Relaxed crystal structures

Cs2AgCrCl6 (P-3m1), relaxed in r2SCAN+rVV10:
{"group": "P-3m1", "cell": {"a": 7.093, "c": 6.344}, "sites": [["Cs", "2d", "1/3", "2/3", 0.2392], ["Ag", "1a", 0, 0, 0], ["Cr", "1b", 0, 0, 0.5], ["Cl", "6i", 0.1602, 0.8398, 0.7104]]}

Cs2NaCrI6 (P-3m1), relaxed in r2SCAN+rVV10:
{"group": "P-3m1", "cell": {"a": 8.067, "c": 7.189}, "sites": [["Cs", "2d", "1/3", "2/3", 0.2652], ["Na", "1a", 0, 0, 0], ["Cr", "1b", 0, 0, 0.5], ["I", "6i", 0.1639, 0.8361, 0.7176]]}

Sr2CrSbO6 (Fm-3m), relaxed in r2SCAN+rVV10:
{"group": "Fm-3m", "cell": {"a": 7.861}, "sites": [["Sr", "8c", 0.25, 0.25, 0.25], ["Cr", "4a", 0, 0, 0], ["Sb", "4b", 0.5, 0.5, 0.5], ["O", "24e", 0.2508, 0, 0]]}

Ba2CrSbO6 (Fm-3m), relaxed in r2SCAN+rVV10:
{"group": "Fm-3m", "cell": {"a": 8.036}, "sites": [["Ba", "8c", 0.25, 0.25, 0.25], ["Cr", "4a", 0, 0, 0], ["Sb", "4b", 0.5, 0.5, 0.5], ["O", "24e", 0.2519, 0, 0]]}

Ba2BiCrO6 (Fm-3m), relaxed in r2SCAN+rVV10:
{"group": "Fm-3m", "cell": {"a": 8.19}, "sites": [["Ba", "8c", 0.25, 0.25, 0.25], ["Cr", "4a", 0, 0, 0], ["Bi", "4b", 0.5, 0.5, 0.5], ["O", "24e", 0.2451, 0, 0]]}

Cs2AgCrBr6 (Fm-3m), relaxed in r2SCAN+rVV10:
{"group": "Fm-3m", "cell": {"a": 10.674}, "sites": [["Cs", "8c", 0.25, 0.25, 0.25], ["Cr", "4a", 0, 0, 0], ["Ag", "4b", 0.5, 0.5, 0.5], ["Br", "24e", 0.2371, 0, 0]]}

Cs2AgCrI6 (Fm-3m), relaxed in r2SCAN+rVV10:
{"group": "Fm-3m", "cell": {"a": 11.479}, "sites": [["Cs", "8c", 0.25, 0.25, 0.25], ["Cr", "4a", 0, 0, 0], ["Ag", "4b", 0.5, 0.5, 0.5], ["I", "24e", 0.2408, 0, 0]]}

Cs2AuCrBr6 (I4/mmm), relaxed in r2SCAN+rVV10:
{"group": "I4/mmm", "cell": {"a": 7.51, "c": 10.822}, "sites": [["Cs", "4d", 0, 0.5, 0.25], ["Cr", "2a", 0, 0, 0], ["Au", "2b", 0, 0, 0.5], ["Br", "4e", 0, 0, 0.2337], ["Br", "8h", 0.2407, 0.2407, 0]]}

Cs2AuScBr6 (I4/mmm), no spin, relaxed in r2SCAN+rVV10:
{"group": "I4/mmm", "cell": {"a": 8, "c": 10.422}, "sites": [["Cs", "4d", 0, 0.5, 0.25], ["Sc", "2a", 0, 0, 0], ["Au", "2b", 0, 0, 0.5], ["Br", "4e", 0, 0, 0.2577], ["Br", "8h", 0.2317, 0.2317, 0]]}

NaCrSn2S6 (P-31m), relaxed in r2SCAN+rVV10:
{"group": "P-31m", "cell": {"a": 6.266, "c": 6.87}, "sites": [["Cr", "1a", 0, 0, 0], ["Na", "1b", 0, 0, 0.5], ["Sn", "2c", "1/3", "2/3", 0], ["S", "6k", 0.319, 0, 0.2038]]}

Sr2CrNbO6 (Fm-3m), relaxed in r2SCAN+rVV10:
{"group": "Fm-3m", "cell": {"a": 7.859}, "sites": [["Sr", "8c", 0.25, 0.25, 0.25], ["Cr", "4a", 0, 0, 0], ["Nb", "4b", 0.5, 0.5, 0.5], ["O", "24e", 0.249, 0, 0]]}

Y3CrO4Se2 (P-3m1), relaxed in r2SCAN+rVV10:
{"group": "P-3m1", "cell": {"a": 3.747, "c": 13.575}, "sites": [["Cr", "1a", 0, 0, 0], ["Se", "2d", "1/3", "2/3", 0.1008], ["Y", "2d", "1/3", "2/3", 0.7202], ["Y", "1b", 0, 0, 0.5], ["O", "2c", 0, 0, 0.2978], ["O", "2d", "1/3", "2/3", 0.5654]]}

Sr2CrVO6 (Fm-3m), relaxed in r2SCAN+rVV10:
{"group": "Fm-3m", "cell": {"a": 7.643}, "sites": [["Sr", "8c", 0.25, 0.25, 0.25], ["Cr", "4a", 0, 0, 0], ["V", "4b", 0.5, 0.5, 0.5], ["O", "24e", 0.2545, 0, 0]]}

Cs2AgCrI6 (R-3m), relaxed in r2SCAN+rVV10:
{"group": "R-3m", "cell": {"a": 8.095, "c": 40.68}, "sites": [["Cs", "6c", 0, 0, 0.1224], ["Cs", "6c", 0, 0, 0.294], ["Ag", "6c", 0, 0, 0.4152], ["Cr", "3a", 0, 0, 0], ["Cr", "3b", 0, 0, 0.5], ["I", "18h", 0.1635, 0.8365, 0.4615], ["I", "18h", 0.1731, 0.8269, 0.6271]]}

Cs2AgCrI6 (P-3m1), relaxed in r2SCAN+rVV10:
{"group": "P-3m1", "cell": {"a": 8.039, "c": 6.943}, "sites": [["Cs", "2d", "1/3", "2/3", 0.2478], ["Ag", "1a", 0, 0, 0], ["Cr", "1b", 0, 0, 0.5], ["I", "6i", 0.1647, 0.8353, 0.7251]]}
